Relaxed surfaces of Gd2MoO6 (C2/c)

Miller indices refer to the conventional cell with roughly a = 16.5 Å, b = 11.2 Å, c = 5.4 Å, beta = 108.2°. A slab's termination, or an adsorbate's site, needn't be the most stable one. Unless it was free, the lattice is the bulk crystal's, which may come from another functional.

A (110) slab (16 Gd, 8 Mo and 48 O atoms), relaxed in r2SCAN:
72
Lattice="5.4214 0 0 2.5952 9.6408 0 0 0 36.8898" pbc="T T F"
O 3.503 9.596 7.743
O 2.779 1.645 8.917
Mo 1.745 0.205 9.185
O 5.205 8.323 9.539
O 0.364 0.473 10.435
O 5.823 4.219 10.396
Gd 4.234 2.287 10.568
Gd 6.671 8.321 11.341
O 3.16 0.663 11.425
O 2.049 6.005 11.829
Mo 6.602 4.391 11.942
O 2.68 3.345 12.066
O 5.55 2.561 12.438
Gd 1.433 0.721 12.86
O 2.663 8.591 12.994
O 5.354 8.21 13.141
O 5.366 4.964 13.182
Gd 3.776 6.702 13.517
Gd 4.286 2.942 14.29
O 2.664 4.779 14.496
O 2.792 1.323 14.554
O 5.483 1.088 14.877
Gd 6.682 8.961 14.878
O 2.648 7.147 15.411
O 5.468 6.448 15.503
Mo 1.451 5.333 15.748
O 6.033 3.751 15.816
Gd 1.532 1.42 16.468
O 5.2 9.04 16.675
O 3.341 3.074 16.803
Gd 3.951 7.285 17.236
O 2.087 5.546 17.402
O 7.806 9.202 17.382
O 4.798 5.148 18.034
O 5.409 2.177 18.225
Mo 4.172 3.5 18.323
Mo 6.439 9.294 18.562
O 2.606 0.976 18.66
O 5.813 7.646 18.852
O 2.804 3.592 19.504
O 3.102 7.247 19.484
Gd 6.66 5.509 19.649
O 4.674 0.079 20.083
O 5.411 3.754 20.211
Gd 1.062 1.733 20.417
Mo 3.738 7.461 21.138
O 4.577 9.043 21.07
O 5.142 6.346 21.383
O 2.541 5.647 21.475
O 2.532 2.066 22.009
Gd 3.928 3.833 22.007
O 5.223 1.83 22.332
O 2.525 8.015 22.39
Gd 3.729 0.211 22.595
Gd 6.834 6.092 23.369
O 5.257 4.584 23.745
O 5.244 7.83 23.704
O 2.526 4.203 23.892
Gd 1.161 2.432 24.026
O 2.466 0.593 24.447
O 7.931 9.449 24.82
Mo 4.008 8.403 24.944
O 3.14 6.789 25.057
O 4.856 2.491 25.462
Gd 3.939 4.474 25.545
Gd 3.781 0.866 26.318
O 2.229 2.68 26.45
O 4.788 8.575 26.489
O 5.405 4.472 27.347
Mo 0.849 2.948 27.7
O 5.236 1.508 27.969
O 1.686 3.198 29.142

A (42-1) slab (32 Gd, 16 Mo and 96 O atoms), relaxed in r2SCAN:
144
Lattice="10.0466 0 0 -3.1713 15.2486 0 0 0 28.4026" pbc="T T F"
O 6.912 1.978 7.702
O 2.209 6.997 8.107
O 4.813 5.066 8.492
O -1.369 14.016 8.554
O 7.616 4.816 8.708
O -0.012 10.149 8.801
O 5.611 11.551 8.778
O 8.417 0.036 9.011
O 1.108 2.595 8.989
O 6.628 7.469 9
O 2.767 9.753 9.147
O 2.194 12.354 9.154
Mo 7.018 1.425 9.292
Mo 6.213 5.697 9.3
Gd -2.192 12.1 9.348
Gd 0.554 0.406 9.533
Gd 0.659 14.219 9.489
O 2.803 15.118 9.467
Gd 3.258 2.951 9.55
Gd -0.34 4.056 9.641
Gd -1.27 8.319 9.705
Gd 5.188 9.635 9.702
Mo 1.445 10.778 9.661
Gd 4.499 13.284 9.706
Mo 2.384 6.857 9.788
O 2.062 5.079 10.016
O 5.651 2.464 10.106
O 2.862 0.81 10.206
O 8.435 2.332 10.224
O 4.056 7.486 10.161
O 7.457 9.933 10.164
O 0.905 7.784 10.351
O -0.11 12.361 10.43
O 6.641 13.416 10.536
O 8.589 6.204 10.793
O 5.883 5.381 11.041
O 4.118 11.169 11.215
O 1.335 10.399 11.427
O 3.293 3.083 11.657
O 0.361 0.563 11.777
O -0.055 4.152 11.792
O 5.87 9.09 11.931
O 1.445 14.356 11.895
O -1.158 8.726 11.986
O 4.193 14.004 12.005
O 2.541 6.751 12.206
O -2.058 11.483 12.306
O 7.005 1.325 12.397
Gd 5.493 3.253 12.37
Mo 7.488 9.774 12.419
Gd 2.599 0.953 12.501
Mo 8.517 5.728 12.529
Gd 4.732 6.96 12.589
Gd 0.253 12.299 12.602
Gd 9.227 2.198 12.72
Gd 1.185 8.384 12.736
Gd 6.751 13.741 12.696
Mo 2.916 15.042 12.736
Gd 1.999 4.587 12.768
O 7.71 4.148 12.898
Mo 3.926 10.99 12.998
O 7.25 6.77 13.224
O 3.441 9.261 13.16
O -1.08 14.025 13.192
O 4.714 1.317 13.4
O 4.321 4.879 13.396
O -0.057 6.341 13.364
O 5.553 11.706 13.383
O 2.535 12.038 13.367
O 1.285 2.406 13.618
O 0.031 10.308 13.946
O 8.887 0.103 14.229
O 7.284 9.532 14.171
O 2.923 14.576 14.455
O 4.839 7.229 14.782
O 6.181 3.295 15.037
O 1.803 4.757 15.004
O 1.411 8.319 15
O 0.418 12.846 15.033
O -2.6 13.178 15.017
O 2.683 0.375 15.241
O 8.922 2.866 15.176
O 4.034 10.859 15.208
Mo -0.973 13.895 15.402
O 8.461 5.488 15.503
Gd 4.126 5.048 15.632
Gd 4.939 1.252 15.664
Gd 6.945 7.438 15.679
Mo 0.037 9.842 15.664
Gd 6.249 11.143 15.703
Gd 1.393 2.675 15.811
Gd 2.7 12.586 15.798
Mo 7.655 3.908 15.871
Gd 3.525 8.683 15.898
Gd 0.632 6.382 16.03
O -0.881 8.311 16.004
Mo 5.512 15.111 15.981
O 5.011 13.401 16.095
O 3.584 2.885 16.195
O 7.283 0.91 16.414
O -1.239 10.881 16.395
O 0.254 0.546 16.47
O 1.508 10.528 16.505
O 6.18 5.484 16.608
O 5.764 9.073 16.622
O 2.832 6.553 16.743
O 1.618 14.486 16.973
O -1.165 13.716 17.185
O 0.242 4.255 17.359
O 7.582 3.432 17.608
O 6.359 11.468 17.864
O 5.219 1.852 18.049
O 3.063 12.524 17.97
O 2.069 2.149 18.239
O 7.736 7.304 18.177
O 3.263 8.825 18.194
O 5.544 14.952 18.236
O 0.474 7.172 18.294
O 4.062 4.557 18.384
Mo 3.74 2.778 18.612
Gd 0.937 0.001 18.698
Gd 7.394 1.317 18.696
Gd -1.545 11.6 18.693
Mo 1.509 14.106 18.739
Gd 6.465 5.58 18.759
Gd 2.867 6.685 18.849
Gd 5.571 9.23 18.867
O 0.15 9.767 18.933
Gd 2.294 10.665 18.911
Mo -0.089 3.939 19.1
Mo -0.893 8.211 19.108
Gd 5.146 12.784 19.051
O 0.76 12.531 19.246
O 0.186 15.131 19.253
O 9.543 2.167 19.4
O 5.017 7.041 19.411
O 7.754 9.6 19.39
O -2.658 13.334 19.622
O 2.966 14.735 19.599
O 8.555 4.821 19.693
O 4.323 10.868 19.845
O 1.312 4.57 19.909
O 3.916 2.638 20.293
O -0.787 7.659 20.698

A (221) slab (32 Gd, 16 Mo and 96 O atoms), relaxed in r2SCAN:
144
Lattice="9.984 0 0 3.442 15.1898 0 0 0 28.5467" pbc="T T F"
O 8.871 14.023 7.752
O 9.666 4.021 7.866
O 1.653 6.55 8.581
O 6.957 1.504 8.807
O 7.116 4.226 8.787
O 0.636 1.692 8.856
O 11.975 9.419 9.016
O 5.961 10.888 8.958
O 3.076 13.536 8.959
O 6.609 14.546 8.961
O 4.506 3.079 9.052
O 9.368 8.184 9.095
Mo 8.566 14.162 9.418
Gd 8.927 0.377 9.539
Mo 10.067 3.609 9.451
Mo 11.111 7.915 9.53
Gd 5.18 12.888 9.543
Gd 2.723 1.44 9.559
Mo 6.244 2.922 9.556
Gd 7.881 10.135 9.692
Gd 11.666 12.026 9.748
O 1.888 3.77 9.764
Gd 3.517 5.34 9.781
Gd 4.461 9.357 9.796
Gd 7.473 6.342 9.854
O 10.38 13.97 9.909
O 6.559 8.401 10.072
O 8.017 12.579 10.201
O 4.876 0.581 10.394
O 9.446 5.133 10.374
O 3.338 7.457 10.352
O 3.574 11.306 10.417
O 8.922 2.538 10.514
O 5.561 5.377 10.487
O 10.109 10.431 10.795
O 4.651 15.131 10.918
O 10.898 7.516 11.305
O 6.342 2.785 11.387
O 2.912 2.111 11.822
O 5.506 12.763 11.785
O 8.668 0.026 11.857
O 7.813 10.329 11.89
O 7.577 6.633 12.005
O 4.557 9.358 12.044
O 11.72 12.591 12.045
O 3.211 5.049 12.072
O 9.3 14.033 12.497
O 10.782 3.784 12.559
Gd 3.059 7.658 12.606
Mo 10.015 10.022 12.573
Gd 3.853 11.388 12.632
Gd 7.53 12.433 12.621
Mo 4.931 14.778 12.65
Gd 5.052 1.195 12.652
Gd 9.554 5.912 12.694
Gd 6.598 8.545 12.653
Gd 8.743 2.309 12.838
Mo 2.554 3.534 12.846
Gd 5.919 4.989 12.767
O 11.765 9.784 12.848
Mo 11.051 14.09 12.814
O 6.68 14.805 12.987
O 8.015 4.317 13.347
O 9.275 8.562 13.311
O 5.003 6.984 13.395
O 0.825 1.028 13.473
O 4.545 3.253 13.519
O 7.077 0.882 13.6
O 9.588 11.437 13.576
O 3.979 13.571 13.626
O 1.64 6.213 13.92
O 6.035 10.948 14.007
O 11.338 13.675 14.54
O 2.307 3.22 14.627
O 6.855 8.552 14.947
O 3.41 11.052 14.921
O 9.386 6.181 15.028
O 7.785 13.186 14.971
O 3.122 8.405 15.074
O 4.656 0.871 15.235
O 8.928 2.449 15.152
O 5.916 5.116 15.2
O 10.693 9.818 15.56
Mo 1.393 5.899 15.701
Gd 5.189 7.124 15.71
Mo 6.322 10.533 15.733
O 5.608 14.839 15.699
Gd 8.012 4.444 15.78
Gd 7.334 0.889 15.894
Gd 0.888 1.775 15.941
Gd 4.377 3.522 15.853
Gd 8.879 8.238 15.896
Mo 2.457 9.845 15.897
Gd 9.843 12.19 15.926
Gd 3.536 13.236 15.915
O 3.149 5.649 15.988
Mo 7.358 14.601 15.974
O 8.073 10.59 16.05
O 9.374 0.075 16.503
O 6.354 2.8 16.542
O 10.721 4.384 16.475
O 5.653 12.032 16.502
O 11.019 7.322 16.725
O 5.263 9.407 16.69
O 9.559 14.294 16.657
O 11.867 11.86 16.762
O 3.034 1.918 17.242
O 7.589 6.648 17.16
O 2.737 9.492 17.629
O 7.264 14.192 17.752
O 5.009 6.896 18.033
O 8.37 4.056 18.06
O 3.815 13.317 18.13
O 0.61 1.976 18.195
O 4.486 4.3 18.173
O 9.055 8.852 18.154
O 9.356 12.044 18.346
O 7.372 1.032 18.475
O 6.994 10.654 18.639
Gd 6.458 3.091 18.693
Gd 9.47 0.077 18.751
Gd 10.414 4.093 18.766
O 2.06 5.663 18.783
Gd 5.707 12.598 18.8
Gd 9.492 14.489 18.855
Mo 2.82 1.518 19.017
Mo 7.687 6.512 18.991
Gd 11.208 7.993 18.989
Gd 5.004 9.057 19.008
Gd 12.193 11.735 19.004
Mo 3.865 5.824 19.096
Mo 8.807 10.461 19.13
O 1.956 0.014 19.531
O 4.563 1.249 19.452
O 9.425 6.354 19.495
O 10.764 10.077 19.587
O 4.313 11.086 19.588
O 11.412 13.735 19.589
O 3.311 7.741 19.691
O 6.974 7.929 19.741
O 6.815 5.207 19.76
O 2.295 2.883 19.966
O 4.265 5.412 20.681
O 8.503 10.601 20.796

A (241) slab (40 Gd, 20 Mo and 120 O atoms), relaxed in r2SCAN:
180
Lattice="10.0466 0 0 2.2754 21.0583 0 0 0 29.8771" pbc="T T F"
O 8.214 18.507 7.649
O 10.305 12.11 7.795
O 9.309 14.687 7.826
O 7.002 20.953 7.811
Mo 10.334 13.515 8.733
Mo 8.008 19.928 8.705
O 2.023 13.955 8.878
Gd 8.809 16.632 8.918
O 9.541 20.981 8.931
Gd 7.625 2.062 10.003
O 6.15 13.542 9.994
O 9.409 18.473 10.017
O 9.526 3.225 10.109
O 10.386 15.708 10.06
Gd 2.528 15.869 10.094
O 6.926 19.461 10.14
O 3.398 20.648 10.097
O 4.913 16.018 10.213
Gd 11.294 19.749 10.15
O 8.695 7.011 10.339
O 7.519 9.635 10.316
O 9.578 12.935 10.345
O 5.428 1.653 10.458
O 2.59 8.182 10.554
O 2.635 18.003 10.599
O 7.586 16.093 10.701
Gd 4.667 19.099 10.942
O 8.834 0.74 11.022
Gd 1 1.604 10.954
Gd 10.006 5.199 11.049
O 2.082 5.597 11.037
O 10.268 9.273 10.953
Mo 6.152 14.975 10.998
Gd 7.609 11.925 11.062
O 3.111 2.415 11.173
Mo 8.664 8.594 11.155
Mo 4.545 1.198 11.94
Gd 8.451 18.667 12.031
Mo 2.218 7.551 12.069
Gd 9.734 14.884 12.135
Gd 3.399 4.369 12.209
O 4.811 9.266 12.248
O 7.631 13.913 12.156
O 2.12 15.614 12.189
O 5.448 21.034 12.164
O 7.33 2.662 12.348
O 10.658 19.477 12.308
O 8.815 10.833 12.434
Gd 11.023 11.06 12.396
O 5.888 0.021 12.477
O 5.79 4.978 12.477
O 6.153 17.852 12.521
O 10.55 6.915 12.558
O 3.414 11.694 12.566
O 5.232 14.701 12.551
O 1.09 3.621 12.697
O 3.687 6.728 12.797
O 7.993 8.128 12.818
O 8.705 4.802 12.983
O 11.046 13.219 12.984
O 9.603 17.017 13.007
O 0.554 1.043 13.096
O 2.043 9.043 13.137
O 6.156 11.626 13.051
Gd 11.893 17.723 13.054
O 3.874 18.846 13.075
Gd 8.346 0.453 13.186
O 4.637 2.431 13.256
Mo 4.678 10.627 13.317
Gd 3.111 13.962 13.317
Mo 7.074 4.118 13.381
Gd 5.82 7.373 13.434
Mo 5.324 17.468 14.09
Gd 4.177 20.737 14.247
Mo 0.649 2.929 14.304
Gd 6.848 13.938 14.309
O 3.857 16.425 14.296
O 6.127 9.275 14.514
Gd 8.241 10.23 14.536
O 9.024 14.755 14.474
O 3.206 4.562 14.571
O 7.142 5.966 14.601
Gd 9.404 6.573 14.595
O 10.567 11.008 14.57
O 8.069 18.95 14.591
O 9.065 2.225 14.687
O 6.608 16.384 14.678
O 4.166 0.21 14.893
O 3.838 10.316 14.927
O 11.952 19.962 14.915
O 2.056 2.086 14.986
O 6.592 3.391 14.964
O 4.659 13.037 14.951
O 7.204 0.07 15.192
O 1.89 6.97 15.201
O 10.475 4.404 15.288
O 7.978 12.346 15.308
Gd 10.304 13.123 15.342
Gd 9.14 16.78 15.283
O 11.402 17.387 15.278
O 5.292 18.791 15.308
O 9.521 8.599 15.405
O 2.37 14.078 15.365
Gd 4.321 2.617 15.632
O 4.641 6.928 15.583
Gd 1.649 9.415 15.57
Mo 7.849 20.425 15.575
Mo 3.174 5.886 15.788
Gd 2.677 15.98 16.445
Mo 11.47 19.236 16.498
Gd 5.386 9.391 16.561
Mo 3.82 12.727 16.562
O 3.86 20.923 16.623
Gd 7.923 1.842 16.693
O 6.455 14.311 16.742
O 5.668 1.252 16.782
O 4.624 4.508 16.803
Gd 6.651 5.631 16.825
O 2.342 11.728 16.828
O 8.941 6.336 16.872
O 7.498 10.134 16.895
O 9.839 18.552 16.896
O 10.551 15.225 17.061
O 4.811 16.626 17.081
O 7.407 19.732 17.181
O 3.265 8.652 17.328
O 5.084 11.659 17.313
O 7.994 16.438 17.321
O 0.334 2.275 17.402
O 2.344 5.502 17.358
O 9.73 12.52 17.444
O 2.708 18.376 17.402
Gd 7.521 12.293 17.483
O 11.214 20.691 17.531
O 7.887 3.876 17.571
O 3.687 14.087 17.63
O 3.049 2.32 17.715
O 6.378 7.74 17.69
Gd 8.81 8.47 17.743
O 10.913 9.44 17.723
Gd 5.098 18.984 17.669
Gd 10.093 4.687 17.849
Mo 6.28 15.802 17.809
Mo 1.677 1.098 17.938
Mo 9.88 14.759 18.723
O 5.387 20.938 18.705
Gd 10.935 11.428 18.817
O 6.416 17.756 18.842
Gd 8.539 18.155 18.829
Gd 5.222 0.691 18.924
O 7.435 1.556 18.857
Gd 3.83 4.255 18.937
Mo 2.345 8.378 18.881
O 8.276 14.08 18.926
O 0.912 7.26 19.178
O 5.863 5.35 19.279
O 5.908 15.171 19.324
O 0.794 0.642 19.421
O 8.966 10.419 19.533
O 9.849 16.342 19.54
O 11.026 13.718 19.563
Gd 7.25 3.605 19.728
O 1.571 3.892 19.739
O 3.584 7.335 19.665
O 5.1 2.706 19.781
Gd 5.969 7.484 19.785
O 8.158 7.646 19.819
O 9.019 20.128 19.769
Gd 8.644 0.233 19.876
O 9.135 4.881 19.861
O 2.348 9.811 19.885
O 9.003 2.372 20.947
Gd 9.735 6.722 20.961
O 6.475 9.399 21
Mo 8.21 9.839 21.145
Mo 0.489 3.426 21.173
O 1.495 2.401 22.067
O 9.235 8.668 22.052
O 8.239 11.244 22.083
O 10.33 4.847 22.229
